Relaxed crystal structures

PbNiCo3O8 (C2/m), relaxed in r2SCAN+U:
{"group": "C2/m", "cell": {"a": 9.793, "b": 5.735, "c": 6.265, "beta": 122.09}, "sites": [["Pb", "2a", 0, 0, 0], ["Ni", "2d", 0, 0.5, 0.5], ["Co", "2c", 0, 0, 0.5], ["Co", "4f", 0.25, 0.25, 0.5], ["O", "4i", 0.223, 0, 0.6758], ["O", "4i", 0.2568, 0, 0.3065], ["O", "8j", 0.0211, 0.2343, 0.3063]]}

NiCo3GeO8 (R3m), relaxed in r2SCAN+U:
{"group": "R3m", "cell": {"a": 5.639, "c": 13.926}, "sites": [["Ge", "3a", 0, 0, 0.375], ["Ni", "3a", 0, 0, -0.0055], ["Co", "9b", 0.4936, 0.5064, 0.5001], ["O", "3a", 0, 0, 0.2452], ["O", "3a", 0, 0, 0.7635], ["O", "9b", 0.1613, 0.8387, 0.0855], ["O", "9b", 0.8499, 0.1501, 0.9073]]}

ZnNiCo3O8 (R3m), relaxed in r2SCAN+U:
{"group": "R3m", "cell": {"a": 5.676, "c": 13.773}, "sites": [["Zn", "3a", 0, 0, 0.375], ["Ni", "3a", 0, 0, -0.0025], ["Co", "9b", 0.4982, 0.5018, 0.5006], ["O", "3a", 0, 0, 0.236], ["O", "3a", 0, 0, 0.7721], ["O", "9b", 0.1478, 0.8522, 0.0874], ["O", "9b", 0.8539, 0.1461, 0.9138]]}

CuNiMn3O8 (R3m), relaxed in r2SCAN+U:
{"group": "R3m", "cell": {"a": 5.738, "c": 14.504}, "sites": [["Cu", "3a", 0, 0, 0.375], ["Ni", "3a", 0, 0, -0.0071], ["Mn", "9b", 0.4967, 0.5033, 0.496], ["O", "3a", 0, 0, 0.2317], ["O", "3a", 0, 0, 0.7605], ["O", "9b", 0.1516, 0.8484, 0.0865], ["O", "9b", 0.8495, 0.1505, 0.8987]]}

MgNiCo3O8 (R3m), relaxed in r2SCAN+U:
{"group": "R3m", "cell": {"a": 5.643, "c": 14.35}, "sites": [["Mg", "3a", 0, 0, 0.375], ["Ni", "3a", 0, 0, -0.0002], ["Co", "9b", 0.497, 0.503, 0.5011], ["O", "3a", 0, 0, 0.2381], ["O", "3a", 0, 0, 0.7648], ["O", "9b", 0.1504, 0.8496, 0.0946], ["O", "9b", 0.8511, 0.1489, 0.903]]}

ZnNiCo3O8 (Cm), relaxed in r2SCAN+U:
{"group": "Cm", "cell": {"a": 9.992, "b": 5.601, "c": 5.549, "beta": 123.13}, "sites": [["Zn", "2a", 0.375, 0, 0.125], ["Co", "2a", 0.5949, 0, 0.8395], ["Ni", "2a", -0.016, 0, 0.4826], ["Co", "4b", 0.2308, 0.2473, 0.4804], ["O", "2a", 0.231, 0, 0.7113], ["O", "2a", 0.731, 0, 0.2451], ["O", "2a", 0.2374, 0, 0.2715], ["O", "4b", 0.0166, 0.232, 0.2818], ["O", "2a", 0.7313, 0, 0.7027], ["O", "4b", 0.9555, 0.2423, 0.6853]]}
